Relaxed structures from a DFT study of In on Al's site near the interface of amorphous Al2O3 on amorphous InGaZnO4

They can include metastable forms and reference structures, such as a clean host or a free molecule. Learned potentials proposed many of the starting structures, and made any amorphous part.

A periodic cell (Al103Ga40In41O316Zn40), relaxed in HSE06:
540
Lattice="11 11 0 -11 11 0 0 0 25.6374" pbc="T T T"
O -3.423 9.461 0.223
O 7.576 9.46 0.215
O 0.268 9.902 0.223
O 0.262 20.903 0.222
Ga -2.697 3.749 0.298
Ga -2.691 14.751 0.297
In 2.584 3.951 0.484
In 2.584 14.952 0.476
O -5.306 7.192 0.631
O 5.701 7.189 0.639
Zn 6.915 11.224 0.649
Zn -4.084 11.226 0.659
Zn 3.547 11.548 0.67
Zn -7.46 11.551 0.668
In -1.59 9.073 1.044
In -1.594 20.069 1.039
O -2.022 5.325 1.069
In -0.048 6.128 1.148
In -7.424 7.519 1.059
In 3.579 7.514 1.062
O 1.391 7.704 1.117
Ga -5.313 16.305 1.066
O -2.02 16.326 1.074
Ga 5.685 16.308 1.058
In -0.047 17.131 1.147
O 1.389 18.708 1.11
O -5.166 14.224 1.172
O 5.835 14.223 1.162
O 3.835 5.394 1.284
O 3.834 16.397 1.277
O -1.914 2.683 1.607
Zn -0.003 2.884 1.615
O -7.664 9.816 1.584
O 3.343 9.806 1.575
O -7.947 13.213 1.638
O 3.055 13.217 1.628
O -1.913 13.683 1.606
Zn -0.004 13.883 1.608
O 0.39 0.951 1.717
O 0.39 11.953 1.716
Zn -9.542 9.643 1.814
Zn 1.465 9.643 1.814
O 0.918 4.476 2.185
O 0.917 15.472 2.18
O -5.187 11.289 2.329
O 5.811 11.286 2.317
O -1.342 7.53 2.515
O -2.199 10.565 2.472
O 8.802 10.562 2.467
O -1.347 18.532 2.515
Ga -5.187 13.111 2.569
Ga 5.814 13.108 2.557
O -4.622 5.571 2.845
Zn -2.562 5.8 2.919
O -4.622 16.564 2.855
Zn -2.559 16.798 2.927
O -6.709 7.706 3.063
O 4.293 7.696 3.067
Ga -0.634 11.29 3.072
Ga 10.366 11.287 3.071
Ga -8.156 13.025 3.437
Ga 2.847 13.028 3.426
Zn -2.142 2.86 3.514
O 0.407 9.722 3.477
In -6.735 9.883 3.464
In 4.272 9.878 3.455
Zn -2.143 13.861 3.511
O 0.407 20.721 3.482
O 1.069 6.714 3.715
O 1.065 17.717 3.697
O -3.83 13.057 3.812
O 7.168 13.052 3.803
Ga -0.251 7.974 3.943
O -6.399 13.668 3.88
O 4.604 13.667 3.868
Ga -0.255 18.974 3.944
Ga 1.355 4.871 3.97
Zn -6.008 15.678 3.979
Zn 4.995 15.677 3.963
Ga 1.352 15.875 3.959
In -3.629 10.913 4.12
In 7.378 10.909 4.115
O -8.095 11.354 4.137
O 2.907 11.353 4.107
O -1.7 4.557 4.252
Zn 2.887 7.116 4.268
In -4.989 7.333 4.273
In 6.016 7.329 4.273
O -1.692 15.552 4.256
Zn 2.882 18.117 4.257
O 1.633 3.007 4.359
O -4.979 9.389 4.407
O 6.028 9.385 4.398
O 1.649 14.01 4.367
O -0.886 1.45 4.47
O -0.878 12.46 4.468
O 3.212 5.179 4.579
O 3.213 16.184 4.553
O -3.112 6.916 4.995
Zn -9.396 10.178 5.028
Zn 1.612 10.191 5.012
O -3.108 17.901 4.998
O -8.035 8.829 5.12
O 2.977 8.844 5.105
O -2.261 10.086 5.491
O 8.741 10.068 5.486
Ga -5.31 13.415 5.51
Ga 5.697 13.408 5.493
O -4.829 15.213 5.523
O 6.166 15.209 5.508
Zn 0.134 2.958 5.673
O -0.381 8.128 5.734
Zn 0.127 13.975 5.669
O -0.378 19.118 5.737
O 0.858 4.918 5.895
In -2.765 5.021 5.936
O -4.45 11.881 5.929
O 6.566 11.879 5.923
O 0.858 15.922 5.878
In -2.751 16.007 5.947
O -5.946 6.847 6.111
O 5.056 6.853 6.113
In 2.782 4.057 6.404
In 2.786 15.043 6.363
In 9.771 11.536 6.465
In -1.233 11.558 6.463
In -2.355 8.246 6.555
O -6.868 13.348 6.595
O 4.13 13.326 6.573
In -2.356 19.23 6.552
Zn 0.273 6.557 6.712
O -10.185 10.735 6.721
O 0.823 10.763 6.701
Zn 0.279 17.551 6.715
In -7.133 8.301 6.923
In 3.875 8.321 6.912
O -1.27 2.593 7.016
O -1.278 13.619 7.017
Zn -8.253 11.952 7.098
Zn 2.726 11.955 7.113
O 1.488 2.535 7.182
O 1.485 13.553 7.188
O -6.85 10.398 7.282
O 4.154 10.413 7.288
Zn -5.372 5.407 7.369
O -1.62 6.326 7.354
Zn -5.361 16.412 7.37
O -1.61 17.317 7.36
O 1.742 7.73 7.567
O 1.729 18.702 7.613
In -4.637 10.828 7.661
In 6.37 10.824 7.654
O -3.58 4.439 7.759
O -3.936 8.829 7.811
O 7.059 8.82 7.799
O -3.57 15.451 7.777
Ga 0.816 9.329 7.887
Ga 0.821 20.315 7.923
O 4.008 4.515 8.022
O 3.99 15.503 7.986
O -2.572 11.447 8.12
O 8.439 11.417 8.124
In -2.922 13.572 8.491
In 8.086 13.557 8.469
Ga 4.419 13.73 8.538
O -0.88 9.097 8.61
O 6.084 12.893 8.633
Ga -6.597 13.73 8.581
O -4.924 12.906 8.662
O -0.858 20.071 8.675
In 0.243 3.026 8.819
In 0.244 14.039 8.817
Zn -2.462 5.522 8.988
O -6.798 8.334 9.015
O 4.199 8.349 9.012
Zn -2.443 16.527 9.006
O -7.662 12.168 9.1
O 3.335 12.187 9.115
Ga -7.111 10.23 9.174
Ga 3.888 10.247 9.18
O -5.073 6.12 9.265
O 5.922 6.128 9.271
O -9.017 9.777 9.347
O 1.971 9.797 9.322
Zn 2.274 7.651 9.538
O -0.035 12.113 9.547
O -0.039 1.104 9.559
O -1.584 3.799 9.589
In -4.701 8.146 9.644
In 6.297 8.151 9.635
O -1.574 14.794 9.621
Zn 2.274 18.61 9.58
O -5.3 10.389 9.773
O 5.705 10.389 9.777
O 1.756 3.913 9.904
In -1.634 10.93 9.934
In 9.369 10.906 9.953
O 1.683 14.92 9.998
Ga -1.027 7.927 10.099
Zn -9.327 11.53 10.121
O -2.668 7.055 10.222
Zn 1.661 11.522 10.153
O -2.661 18.064 10.23
Ga -1.001 18.915 10.176
Ga 4.688 5.298 10.335
O 0.489 6.967 10.254
O -6.5 14.441 10.401
O 4.537 14.445 10.354
Ga 4.728 16.3 10.373
O 0.508 17.944 10.41
Zn 6.143 12.252 10.538
Zn -4.866 12.235 10.556
O -2.911 12.486 10.584
O 8.094 12.486 10.561
O 3.206 6.443 10.733
O 3.245 17.436 10.766
Ga 2.829 3.041 11.208
Ga 2.884 14.031 11.16
O -1.267 9.389 11.271
O -1.243 20.387 11.331
In 1.216 5.377 11.436
In 1.233 16.348 11.598
In -1.797 2.828 11.686
O -8.799 12.401 11.711
O 2.162 12.451 11.716
In -1.828 13.836 11.717
O 3.388 9.383 11.829
O 5.896 8.479 11.941
O -7.614 9.339 11.874
O 0.051 3.628 11.956
O -5.52 5.929 12.03
O 5.42 5.932 12.009
Zn -3.401 6.255 11.997
Ga -6.751 7.518 11.991
Ga 4.218 7.522 11.967
O -5.099 8.496 11.952
Zn -3.468 17.273 11.965
O 5.207 12.213 12.197
O -0.074 14.724 12.179
O -5.725 12.208 12.252
Zn -6.019 10.331 12.434
Zn 5.023 10.322 12.367
O -2.876 15.523 12.403
O 2.777 4.295 12.532
O -2.783 4.512 12.465
O 2.861 15.27 12.489
O -0.86 1.149 12.835
O -0.84 12.145 12.839
Ga 0.977 1.196 13.062
Ga -1.217 8.975 13.071
Ga 0.984 12.327 13.113
Ga -1.206 19.933 13.131
O -2.695 7.771 13.197
O -2.709 18.758 13.215
O 0.42 5.888 13.325
Ga 2.324 9.189 13.342
Zn 4.341 4.894 13.421
O 0.561 8.443 13.437
Ga -8.708 9.059 13.354
Zn 4.344 15.924 13.45
O 0.538 19.237 13.44
O 3.275 7.392 13.504
O 3.297 18.322 13.53
Ga -5.056 13.04 13.708
Ga 5.882 13.009 13.669
O 7.723 13.124 13.704
O 0.627 16.583 13.675
Ga -4.307 8.435 13.765
Ga 6.679 8.432 13.769
O -3.203 13.201 13.806
O -9.461 10.684 13.924
Al -0.005 14.994 13.928
In 0.052 4.04 13.992
O 1.615 10.835 13.963
O -5.13 14.845 14.009
O 5.847 14.817 14.001
Al -3.303 3.997 14.075
O -4.757 10.179 14.086
O 6.231 10.181 14.069
Al -3.243 15.07 14.068
O 1.145 2.392 14.379
O 1.027 13.648 14.361
Al 0.653 7.056 14.547
O -1.543 9.941 14.579
O 9.501 9.946 14.616
Al 0.649 17.954 14.682
In -1.698 12.066 14.812
In 9.268 12.099 14.801
O -1.528 14.871 14.85
O -1.727 3.625 14.982
O -3.522 5.565 15.032
O -3.532 16.581 15.045
O -7.873 9.207 15.127
O 3.091 9.219 15.136
O -5.232 7.6 15.231
O 5.745 7.605 15.225
Al 3.631 7.493 15.317
O 4.135 5.695 15.351
Al -7.335 7.494 15.353
O -5.668 12.448 15.39
O 5.286 12.439 15.368
O 4.152 16.692 15.374
O -0.791 7.218 15.546
O 1.95 6.71 15.644
O -0.799 18.222 15.626
Al -9.038 10.416 15.672
Al 1.956 10.445 15.706
Al -4.808 10.923 15.686
Al 6.167 10.928 15.67
Al -5.147 5.686 15.84
Al -5.166 16.684 15.833
O 1.99 17.758 15.762
O 3.094 3.398 15.885
O 3.075 14.409 15.875
Al -1.165 8.955 16.008
Al 1.434 2.492 16.135
Al 2.473 5.04 16.118
Al -2.343 6.466 16.055
Al 1.393 13.544 16.128
Al 2.487 16.055 16.145
Al -2.366 17.484 16.077
Al -1.154 19.966 16.07
O 0.691 4.247 16.172
O -3.17 11.296 16.237
O 7.799 11.337 16.224
O 2.231 12.018 16.343
O -2.782 8.219 16.382
O 8.197 8.248 16.374
O 0.446 9.664 16.387
O -8.723 11.966 16.354
O -0.473 12.885 16.417
Al -6.388 13.745 16.445
Al 4.597 13.75 16.43
O 0.701 15.274 16.392
O 0.487 20.638 16.392
O -0.445 1.846 16.526
Al -1.217 3.508 16.748
Al -1.157 14.577 16.686
O -5.449 9.739 16.808
O 5.524 9.743 16.796
O -5.244 15.096 16.784
O 5.771 15.08 16.767
Al -4.464 8.207 16.943
Al 6.518 8.218 16.933
O -2.07 5.124 17.213
O -2.924 13.787 17.235
O -2.084 16.129 17.209
O -7.015 7.659 17.309
O 3.926 7.657 17.287
O 8.07 13.784 17.35
O -4.336 6.376 17.375
O -4.345 17.394 17.362
Al -3.71 15.294 17.63
Al -3.72 4.312 17.65
O -8.255 10.134 17.733
O 2.711 10.158 17.69
Al 4.176 9.302 17.842
Al -3.089 12.138 17.789
Al 7.89 12.118 17.809
O 2.525 5.227 17.877
Al -6.783 9.302 17.865
O 4.3 12.922 17.944
O 2.595 16.226 17.907
O -6.687 12.916 17.956
O 1.558 2.563 18.094
Al 0.959 9.576 18.106
O 1.527 13.547 18.126
Al 1.001 20.562 18.105
Al -8.35 12.028 18.179
Al 2.626 12.051 18.172
Al 2.734 6.879 18.368
Al 2.764 17.887 18.367
O -0.674 3.495 18.54
O -0.721 14.482 18.535
Al 1.122 15.325 18.513
Al -0.104 1.763 18.643
Al 1.146 4.3 18.628
O 1.371 7.941 18.57
O -0.802 9.082 18.613
O 1.384 18.928 18.586
O -0.802 20.073 18.571
O -4.252 8.485 18.724
O 6.727 8.485 18.716
O -4.501 11.521 18.666
O 6.474 11.502 18.663
Al -0.108 12.794 18.731
O -10.121 11.187 18.846
O -1.665 11.804 18.769
O 9.329 11.778 18.763
O 0.113 5.74 18.898
O 0.864 11.191 18.873
O 0.09 16.744 18.858
Al -3.803 17.773 19.146
Al -1.54 5.042 19.232
Al -3.791 6.774 19.163
Al -1.55 16.036 19.224
O -2.056 6.821 19.348
Al -0.307 7.428 19.296
O -3.547 15.73 19.335
O -2.07 17.823 19.343
Al -0.309 18.42 19.278
O -3.541 4.744 19.353
Al -5.872 12.489 19.495
Al 5.114 12.491 19.484
O -6.43 9.339 19.649
O 4.541 9.333 19.63
Al -1.511 10.298 19.679
Al 9.484 10.274 19.664
Al 6.374 9.95 19.8
Al -4.608 9.957 19.808
O -7.646 11.862 19.91
O 3.345 11.865 19.897
O 3.464 6.735 19.967
O 3.478 17.759 19.977
O 1.871 4.246 20.345
O 1.839 15.273 20.316
O -5.043 6.384 20.367
O 5.949 6.38 20.355
O 0.453 1.899 20.458
O 7.992 10.15 20.507
O -3 10.168 20.523
O 0.44 12.895 20.505
O -5.013 13.793 20.467
O 5.985 13.791 20.457
Al 4.848 7.756 20.747
Al -10.032 11.187 20.73
Al -6.138 7.761 20.764
Al 0.968 11.18 20.756
Al -4.847 15.615 20.791
Al 6.148 15.617 20.794
O -8.945 9.745 20.853
O 2.059 9.741 20.865
O -5.414 11.342 20.902
O 5.57 11.34 20.893
O -1.232 4.701 20.959
O 0.112 7.455 21.018
Al -7.249 10.435 20.966
Al 3.75 10.447 20.956
O -1.232 15.703 20.952
Al 2.94 16.467 21.039
O 0.107 18.454 21.003
Al 2.949 5.464 21.067
O -0.566 10.365 21.117
O -0.562 21.359 21.095
Al 1.301 2.996 21.47
O -4.783 8.775 21.472
O 6.196 8.777 21.457
Al 1.307 14.028 21.454
O 4.376 4.561 21.642
O 4.366 15.56 21.625
Al 0.064 5.765 21.823
Al 1.661 8.157 21.784
Al -4.396 12.657 21.822
Al 6.596 12.654 21.815
Al 0.07 16.766 21.81
Al 1.66 19.161 21.769
O -7.374 8.287 22.009
O 3.618 8.25 22.009
Al -3.401 9.618 22.149
Al 7.589 9.61 22.136
O 1.835 6.273 22.168
O 8.257 13.338 22.248
O 1.842 17.288 22.155
O -3.82 4.846 22.309
O -2.739 13.342 22.251
O -3.816 15.849 22.306
Al -2.137 4.19 22.396
Al -2.131 15.196 22.393
O -10.005 11.451 22.543
O -8.313 13.448 22.5
O 2.684 13.449 22.487
O 0.45 3.975 22.636
O 1.001 11.431 22.566
O 0.46 14.992 22.635
O -7.135 10.937 22.765
O 3.862 10.931 22.76
Al -0.395 10.224 22.895
Al -6.856 14.35 22.913
Al 4.139 14.355 22.902
Al -0.397 21.228 22.877
O -1.942 9.067 23.007
O 9.053 9.067 22.991
O -3.993 11.107 23.022
O 6.996 11.101 23.008
O -1.207 5.926 23.101
O -5.393 13.379 23.132
O 5.603 13.383 23.122
O -1.205 16.929 23.091
O 0.757 8.829 23.282
Al -8.537 11.848 23.306
Al 2.467 11.854 23.309
O 0.757 19.841 23.271
O -5.964 6.465 23.581
O 5.038 6.454 23.601
Al -6.848 7.931 23.631
Al 4.151 7.917 23.633
Al -4.425 5.762 23.707
Al -5.645 10.848 23.729
Al 5.351 10.837 23.724
Al -4.421 16.755 23.71
Al -1.714 7.45 23.765
Al -1.714 18.452 23.755
Al -2.307 12.713 23.866
Al 8.693 12.714 23.862
O -1.689 3.534 24.194
O -3.415 7.157 24.19
O -5.63 9.141 24.244
O 5.369 9.132 24.239
O -1.016 11.524 24.189
O 9.984 11.523 24.178
O -1.685 14.538 24.194
O -3.413 18.155 24.185
Al 0.097 3.924 24.322
Al 0.1 14.93 24.319
O -6.939 14.471 24.677
O 4.059 14.474 24.667
O 2.835 8.048 24.764
O 2.834 19.057 24.76
Al 1.045 8.383 25.012
O -8.863 11.531 24.964
O 2.145 11.538 24.969
Al -5.285 13.645 25.023
Al 5.712 13.644 25.013
Al 1.042 19.389 25.004
O -4.312 4.613 25.096
O -4.307 15.608 25.101
O 0.999 5.12 25.22
O -0.733 7.653 25.233
Al -4.44 8.219 25.183
Al 6.559 8.212 25.181
O -5.804 11.812 25.226
O 5.195 11.81 25.215
O -3.498 12.96 25.18
O 7.5 12.957 25.174
O 0.999 16.126 25.219
O -0.733 18.655 25.223
O 0.566 2.561 25.327
O 0.572 13.566 25.322
Al 0.428 0.736 25.486
Al 0.434 11.738 25.485
